Relaxed surfaces of Ta7Re4B4 (Immm)

Miller indices refer to the conventional cell with roughly a = 3.2 Å, b = 39.4 Å, c = 3.2 Å. A slab's termination, or an adsorbate's site, needn't be the most stable one. Unless it was free, the lattice is the bulk crystal's, which may come from another functional.

A (010) slab (4 B, 4 Re and 7 Ta atoms), relaxed in r2SCAN:
15
Lattice="3.1667 0 0 0 3.2313 0 0 0 32.7819" pbc="T T F"
Ta 0 1.616 7.471
B 1.583 0 8.224
B 0 0 9.173
Ta 1.583 1.616 10.003
Re 0 0 11.653
Ta 1.583 1.616 13.208
Re 0 0 14.801
Ta 1.583 1.616 16.391
Re 0 0 17.981
Ta 1.583 1.616 19.573
Re 0 0 21.128
Ta 1.583 1.616 22.779
B 0 0 23.609
B 1.583 0 24.558
Ta 0 1.616 25.311

A (121) slab (20 B, 20 Re and 35 Ta atoms), relaxed in r2SCAN:
75
Lattice="4.5243 0 0 -0.0457 19.8367 0 0 0 25.5258" pbc="T T F"
B 4.43 13.025 7.553
Ta 2.144 13.779 7.709
Re 4.436 15.321 7.869
Ta 2.205 16.913 7.933
B 1.077 8.622 8.095
B 3.338 11.742 8.126
Ta 3.319 9.272 8.204
Re -0.032 18.449 8.25
Ta 2.284 0.224 8.291
Ta 1.058 11.115 8.405
Re 0.016 1.81 8.575
Ta 2.283 3.406 8.605
B 0.012 7.315 8.63
Re 0.015 4.988 8.873
Ta 2.267 6.628 8.969
B 2.162 12.711 9.781
Ta 4.446 13.487 9.87
Re 2.197 15.106 10.019
Ta 4.483 16.678 10.188
B 3.349 8.314 10.326
Ta 1.093 9.031 10.404
Re 2.234 18.239 10.369
Ta -0.018 19.834 10.501
Ta 3.353 10.838 10.601
Re 2.296 1.573 10.688
B 1.085 11.56 10.714
Ta 0.035 3.16 10.814
Re 2.29 4.716 11.011
Ta 0.018 6.358 11.158
B 2.278 7.156 11.261
B 4.494 12.425 12.009
Ta 2.233 13.216 12.103
Re -0.018 14.838 12.273
Ta 2.248 16.407 12.455
B 1.158 8.03 12.559
Re -0.008 17.986 12.604
Ta 3.409 8.766 12.652
Ta 2.262 19.579 12.763
Re 0.054 1.335 12.922
Ta 1.162 10.555 12.874
B 3.413 11.291 12.967
Ta 2.322 2.914 13.07
Re 0.064 4.483 13.253
Ta 2.337 6.105 13.423
B 0.076 6.896 13.516
B 2.292 12.165 14.265
Ta 0.027 12.963 14.368
Re 2.28 14.605 14.515
Ta 0.011 16.161 14.712
B 3.485 7.761 14.812
Re 2.274 17.748 14.838
Ta 1.217 8.483 14.925
Ta 0.018 19.323 15.024
Ta 3.477 10.29 15.122
Re 2.336 1.082 15.157
B 1.221 11.007 15.199
Ta 0.087 2.643 15.338
Re 2.373 4.215 15.507
Ta 0.124 5.834 15.655
B 2.408 6.61 15.745
Ta 2.303 12.693 16.556
Re 0.031 14.333 16.653
B 0.034 12.006 16.896
Ta 2.287 15.915 16.921
Re 0.03 17.511 16.951
Ta 3.512 8.206 17.121
Ta 2.286 19.097 17.235
Re 0.078 0.872 17.276
Ta 1.251 10.049 17.322
B 1.232 7.579 17.4
B 3.493 10.699 17.431
Ta 2.365 2.408 17.593
Re 0.134 4 17.657
Ta 2.426 5.542 17.817
B 0.14 6.296 17.973

A (101) slab (20 B, 20 Re and 35 Ta atoms), relaxed in r2SCAN with the first 30 atoms held:
75
Lattice="4.5243 0 0 -2.2622 19.7073 0 0 0 25.0777" pbc="T T F"
B 3.462 8.196 10.843
Ta 1.2 8.941 10.843
Ta -1.063 10.766 10.843
B 1.2 11.512 10.843
Ta 0.091 0 11.973
Re 2.354 1.594 11.973
Ta 0.091 3.177 11.973
Re 2.354 4.749 11.973
Ta 0.091 6.389 11.973
B 2.354 7.183 11.973
B 0.091 12.524 11.973
Ta 2.354 13.318 11.973
Re 0.091 14.959 11.973
Ta 2.354 16.53 11.973
Re 0.091 18.114 11.973
B 1.245 8.196 13.104
Ta -1.017 8.941 13.104
Ta 1.245 10.766 13.104
B -1.017 11.512 13.104
Ta 2.399 0 14.235
Re 0.137 1.594 14.235
Ta 2.399 3.177 14.235
Re 0.137 4.749 14.235
Ta 2.399 6.389 14.235
B 0.137 7.183 14.235
B 2.399 12.524 14.235
Ta 0.137 13.318 14.235
Re 2.399 14.959 14.235
Ta 0.137 16.53 14.235
Re 2.399 18.114 14.235
Ta 0.045 3.177 7.44
Ta 2.307 16.53 7.44
Ta 0.067 0 7.468
B 2.27 7.113 7.515
B 0.008 12.595 7.515
Re 2.326 1.609 7.598
Re 2.282 4.778 7.562
Ta -0.019 6.332 7.566
Ta 2.243 13.376 7.566
Re 0.02 14.929 7.562
Re 0.064 18.098 7.598
B 1.156 8.268 8.348
B -1.106 11.439 8.348
Ta 3.41 8.913 8.588
Ta 1.148 10.794 8.588
Ta 2.334 0 9.696
Re 0.069 1.592 9.722
Ta 2.326 3.169 9.701
Re 0.046 4.755 9.709
Ta 2.3 6.389 9.75
B 0.033 7.199 9.729
B 2.296 12.509 9.729
Ta 0.038 13.319 9.75
Re 2.309 14.952 9.709
Ta 0.064 16.539 9.701
Re 2.332 18.115 9.722
Ta 1.316 8.955 15.338
Ta -0.947 10.752 15.338
B -0.942 8.22 15.35
B 1.321 11.487 15.35
Re 2.419 1.603 16.347
Re 0.156 18.104 16.347
Re 2.426 4.769 16.375
Re 0.164 14.939 16.375
Ta 0.141 0 16.472
Ta 0.151 3.18 16.485
Ta 0.177 6.388 16.462
Ta 2.439 13.319 16.462
Ta 2.413 16.527 16.485
B 2.444 7.104 16.786
B 0.182 12.604 16.786
Ta -0.871 8.957 17.55
Ta 1.391 10.75 17.55
B 1.361 8.289 17.587
B -0.901 11.418 17.587

A (141) slab (20 B, 20 Re and 35 Ta atoms), relaxed in r2SCAN with the first 27 atoms held:
75
Lattice="4.5243 0 0 2.1707 20.2198 0 0 0 25.5654" pbc="T T F"
Re 4.524 14.579 10.796
Ta 1.154 10.241 10.961
Ta 2.308 5.721 11.084
B 3.416 10.967 11.127
Ta 2.262 16.111 11.148
B 4.57 6.495 11.261
Re 4.524 17.655 11.502
Ta 2.262 19.208 11.859
Re 2.354 0.541 12.215
B 2.308 11.701 12.456
Ta 4.616 2.085 12.569
B 3.462 7.229 12.59
Ta 4.57 12.474 12.634
Ta 1.2 7.955 12.757
Re 2.354 3.616 12.921
Re 2.308 14.073 13.001
Ta 3.462 9.735 13.165
Ta 4.616 5.215 13.288
B 1.2 10.461 13.332
Ta 4.57 15.605 13.352
B 2.354 5.989 13.466
Re 2.308 17.149 13.707
Ta 4.57 18.702 14.063
Re 0.137 0.035 14.42
B 4.616 11.195 14.661
Ta 2.399 1.579 14.774
B 1.245 6.723 14.794
Ta 0.074 0.093 7.648
Re 2.319 1.551 7.984
B 2.226 12.761 8.134
Ta 4.581 3.148 8.196
B 3.373 8.316 8.233
Ta 1.098 8.945 8.405
Ta 4.458 13.511 8.364
Re 2.308 4.628 8.644
B 5.635 11.445 8.647
B 2.304 6.965 8.674
Re 2.223 15.051 8.698
Ta 3.362 10.761 8.793
Ta 4.558 6.244 8.909
Ta 4.509 16.621 8.926
Re 2.253 18.176 9.344
Ta 4.51 19.678 9.597
Re 4.597 1.052 10.029
B 4.503 12.194 10.284
Ta 2.33 2.586 10.357
B 1.135 7.757 10.413
Ta 2.253 12.975 10.469
Ta 3.404 8.464 10.568
Re 4.582 4.117 10.732
Ta 2.349 11.954 14.869
Ta 3.515 7.44 14.987
Re 4.672 3.119 15.13
Re 4.602 13.565 15.201
Ta 1.261 9.219 15.36
Ta 2.414 4.712 15.459
B 3.539 9.918 15.504
B 4.688 5.492 15.648
Ta 2.329 15.101 15.567
Re 4.588 16.657 15.896
Ta 2.315 18.198 16.276
Re 4.571 19.793 16.485
Ta 0.156 1.086 16.977
Ta 4.614 11.436 17.016
Ta 1.304 6.933 17.14
Re 2.446 2.667 17.234
B 3.553 6.254 17.285
B 2.351 10.734 17.331
Re 2.35 13.031 17.285
Ta 3.562 8.747 17.522
Ta 4.733 4.184 17.577
Ta 4.602 14.552 17.64
B 1.284 9.369 17.702
B 2.44 4.938 17.796
Re 2.349 15.972 17.903

A (101) slab (40 B, 40 Re and 70 Ta atoms), relaxed in r2SCAN:
150
Lattice="4.5243 0 0 0 39.4147 0 0 0 26.2085" pbc="T T F"
B 1.134 8.296 7.537
B 3.396 11.412 7.537
Ta 3.37 8.959 7.584
Ta 1.108 10.748 7.584
B 0.064 7.079 8.27
B 2.326 12.629 8.27
Ta 2.375 0.01 8.606
Ta 2.359 3.195 8.6
Ta 2.324 6.407 8.641
Ta 0.062 13.3 8.641
Ta 0.097 16.512 8.6
Ta 0.113 19.697 8.606
Ta 0.091 22.866 8.564
B 2.32 26.794 8.589
B 0.058 32.328 8.589
Ta 2.353 36.256 8.564
Re 0.097 1.616 8.732
Re 0.078 4.785 8.713
Re 2.34 14.923 8.713
Re 2.359 18.092 8.732
Re 2.37 21.301 8.727
Re 2.331 24.463 8.667
Ta 0.033 26.018 8.661
Ta 2.295 33.104 8.661
Re 0.069 34.659 8.667
Re 0.108 37.821 8.727
B 1.22 27.979 9.361
B 3.482 31.143 9.361
Ta 3.471 28.609 9.634
Ta 1.209 30.513 9.634
B 3.414 8.244 9.797
Ta 1.159 8.959 9.797
Ta 3.421 10.749 9.797
B 1.151 11.463 9.797
Ta 0.118 0.01 10.829
Ta 0.114 3.184 10.83
Ta 0.086 6.396 10.848
Ta 2.348 13.311 10.848
Ta 2.376 16.524 10.83
Ta 2.381 19.698 10.829
Ta 2.37 22.87 10.827
Re 0.091 24.454 10.82
Ta 2.343 26.087 10.841
B 0.071 26.885 10.819
B 2.333 32.237 10.819
Ta 0.081 33.035 10.841
Re 2.353 34.668 10.82
Ta 0.108 36.252 10.827
Re 2.38 1.597 10.86
Re 2.362 4.752 10.868
B 2.343 7.196 10.865
B 0.081 12.511 10.865
Re 0.1 14.955 10.868
Re 0.118 18.11 10.86
Re 0.114 21.296 10.854
Re 2.377 37.826 10.854
B 3.513 27.907 11.883
Ta 1.253 28.644 11.865
Ta 3.515 30.478 11.865
B 1.251 31.216 11.883
B 1.226 8.21 12.051
Ta 3.481 8.952 12.06
Ta 1.219 10.755 12.06
B 3.489 11.498 12.051
Ta 2.399 0 13.104
Re 0.139 1.6 13.107
Ta 2.402 3.185 13.1
Re 0.137 4.765 13.122
Ta 2.408 6.399 13.127
B 0.142 7.195 13.134
B 2.404 12.512 13.134
Ta 0.145 13.309 13.127
Re 2.4 14.942 13.122
Ta 0.139 16.522 13.1
Re 2.402 18.108 13.107
Ta 0.137 19.707 13.104
Re 2.397 21.307 13.102
Ta 0.135 22.892 13.108
Re 2.399 24.473 13.086
Ta 0.129 26.106 13.081
B 2.394 26.902 13.075
B 0.132 32.22 13.075
Ta 2.391 33.016 13.081
Re 0.137 34.649 13.086
Ta 2.397 36.23 13.108
Re 0.135 37.815 13.102
Ta 3.58 28.66 14.148
Ta 1.318 30.462 14.148
B 1.31 27.917 14.158
B 3.572 31.205 14.158
B 3.548 8.199 14.326
Ta 1.284 8.937 14.343
Ta 3.546 10.771 14.343
B 1.286 11.508 14.326
Re 0.157 21.304 15.348
Re 0.174 24.46 15.34
B 0.193 26.903 15.343
B 2.455 32.219 15.343
Re 2.436 34.662 15.34
Re 2.419 37.818 15.348
Re 2.422 1.588 15.354
Ta 0.166 3.162 15.381
Re 2.446 4.747 15.389
Ta 0.193 6.379 15.367
B 2.465 7.178 15.389
B 0.203 12.53 15.389
Ta 2.455 13.328 15.367
Re 0.183 14.961 15.389
Ta 2.428 16.545 15.381
Re 0.16 18.119 15.354
Ta 2.418 19.717 15.379
Ta 2.423 22.891 15.378
Ta 2.45 26.103 15.36
Ta 0.188 33.019 15.36
Ta 0.16 36.231 15.378
Ta 0.156 39.405 15.379
B 3.647 27.952 16.411
Ta 1.377 28.666 16.411
Ta 3.639 30.456 16.411
B 1.385 31.17 16.411
Ta 3.59 8.902 16.575
Ta 1.328 10.805 16.575
B 1.317 8.271 16.847
B 3.579 11.436 16.847
Re 0.166 1.593 17.482
Re 0.206 4.756 17.542
Ta 2.503 6.311 17.548
Ta 0.241 13.396 17.548
Re 2.468 14.952 17.542
Re 2.429 18.114 17.482
Re 2.44 21.323 17.477
Re 2.459 24.492 17.496
Re 0.196 34.63 17.496
Re 0.178 37.799 17.477
Ta 2.445 3.159 17.644
B 0.217 7.087 17.619
B 2.479 12.621 17.619
Ta 0.183 16.548 17.644
Ta 0.161 19.718 17.603
Ta 0.177 22.903 17.608
Ta 0.213 26.114 17.568
Ta 2.475 33.008 17.568
Ta 2.44 36.219 17.608
Ta 2.424 39.404 17.603
B 2.472 26.786 17.938
B 0.21 32.336 17.938
Ta 3.691 28.667 18.624
Ta 1.429 30.455 18.624
B 1.403 28.003 18.671
B 3.665 31.119 18.671

A (141) slab (40 B, 40 Re and 70 Ta atoms), relaxed in r2SCAN:
150
Lattice="4.5243 0 0 -0.1829 40.4396 0 0 0 25.9219" pbc="T T F"
Ta 0.091 0.065 7.691
Re 2.338 1.525 8.016
Re -0.021 21.959 7.961
B 2.211 12.725 8.119
Ta 0.077 3.123 8.211
B 3.384 8.298 8.209
Ta 2.249 23.385 8.22
B 1.033 28.579 8.203
B -0.142 33.015 8.173
Ta 4.447 13.469 8.347
Ta 1.108 8.925 8.388
Ta 3.276 29.204 8.394
Ta 2.09 33.748 8.414
B -0.029 27.205 8.529
Re 2.329 4.611 8.635
B 2.329 6.933 8.586
B 1.116 11.392 8.559
Re -0.026 24.908 8.585
B 3.284 31.682 8.621
Re 2.208 14.987 8.673
Ta 3.361 10.745 8.769
Ta 1.005 31.018 8.8
Re -0.14 35.283 8.753
Ta 0.056 6.238 8.882
Ta -0.019 16.57 8.913
Ta 2.232 26.508 8.856
Ta 2.152 36.837 8.982
Re 2.268 18.09 9.384
Re -0.095 38.384 9.397
Ta 0.007 19.703 9.576
Ta 2.169 39.883 9.647
Re 2.263 21.252 9.949
Re 0.091 1.039 10.065
B 4.467 12.189 10.302
Ta -0.001 22.821 10.291
B 2.117 32.435 10.342
Ta 2.352 2.577 10.379
B 1.134 7.766 10.41
B 3.296 28.021 10.4
Ta 2.226 12.954 10.466
Ta 1.044 28.713 10.547
Ta -0.127 33.2 10.521
Ta 3.401 8.464 10.551
Re 0.08 4.119 10.73
Re 2.251 24.366 10.66
Re -0.026 14.548 10.785
Ta 1.131 10.24 10.928
Ta 3.304 30.486 10.949
Re 2.145 34.788 10.859
Ta 2.331 5.731 11.042
Ta -0.024 25.981 11.006
B 3.387 10.947 11.11
Ta 2.257 16.096 11.111
B 1.035 31.19 11.142
B 0.063 6.516 11.218
B 2.233 26.755 11.194
Ta -0.097 36.323 11.203
Re 0.007 17.624 11.464
Re 2.176 37.839 11.557
Ta 2.278 19.187 11.773
Ta -0.078 39.408 11.906
Re 0.021 20.744 12.131
Re 2.374 0.532 12.248
B 2.274 11.674 12.487
Ta 2.287 22.302 12.477
B -0.078 31.902 12.521
Ta 0.117 2.093 12.595
B 3.468 7.248 12.597
B 1.114 27.469 12.577
Ta 0.012 12.447 12.661
Ta 2.182 32.679 12.7
Ta 1.195 7.968 12.764
Ta 3.365 28.189 12.754
Re 2.38 3.638 12.93
Re 0.025 23.853 12.863
Re 2.282 14.052 12.992
Re -0.071 34.277 13.059
Ta 3.467 9.722 13.158
Ta 2.296 25.451 13.222
Ta 1.113 29.941 13.168
Ta 0.125 5.243 13.261
B 1.194 10.442 13.324
Ta 0.02 15.597 13.327
B 3.365 30.661 13.345
B 2.387 6.016 13.435
B 0.032 26.227 13.401
Ta 2.192 35.828 13.445
Re 2.287 17.158 13.674
Re -0.067 37.386 13.791
Ta 0.032 18.721 14.016
Ta 2.201 38.943 14.149
Re 2.303 20.291 14.365
Re 0.13 0.066 14.458
B 0.074 11.174 14.704
Ta 0.051 21.807 14.719
B 2.245 31.375 14.728
Ta 2.405 1.594 14.811
B 1.274 6.743 14.812
B 3.444 26.939 14.78
Ta 2.33 11.959 14.88
Ta -0.022 32.148 14.916
Ta 3.53 7.45 14.994
Ta 1.175 27.643 14.973
Re 0.163 3.142 15.137
Re 2.334 23.342 15.063
Re 0.057 13.571 15.192
Re 2.228 33.764 15.262
Ta 1.261 9.226 15.371
Ta 0.081 24.929 15.401
Ta 3.435 29.416 15.375
Ta 2.436 4.736 15.456
B 3.528 9.924 15.511
Ta 2.309 15.113 15.542
B 1.182 30.109 15.522
B 0.195 5.501 15.62
B 2.362 25.695 15.58
Ta -0.045 35.309 15.631
Re 0.046 16.651 15.857
Re 2.216 36.877 15.972
Ta 2.309 18.247 16.275
Ta -0.053 38.427 16.346
Re 0.049 19.746 16.524
Re 2.21 40.04 16.538
Ta 2.327 21.292 16.94
Ta 0.156 1.119 17.009
Ta 0.081 11.452 17.04
Ta 3.473 27.112 17.122
Ta 2.247 31.622 17.066
Re 2.454 2.703 17.249
Ta 1.301 6.945 17.153
Re 0.094 22.846 17.169
B 2.332 10.757 17.335
Re 2.333 13.079 17.287
B 1.194 26.448 17.301
Re -0.02 33.221 17.337
B 3.545 6.298 17.363
B -0.017 30.925 17.393
Ta 3.553 8.765 17.534
Ta 2.388 24.381 17.507
Ta 1.203 28.926 17.528
Ta 0.214 4.221 17.575
B 1.278 9.392 17.713
Ta 0.06 14.567 17.711
B 0.096 25.114 17.749
B 3.445 29.55 17.719
Ta 2.23 34.744 17.702
B 2.45 4.965 17.803
Re 2.324 16.165 17.906
Re -0.025 36.171 17.961
Ta 0.046 17.625 18.231
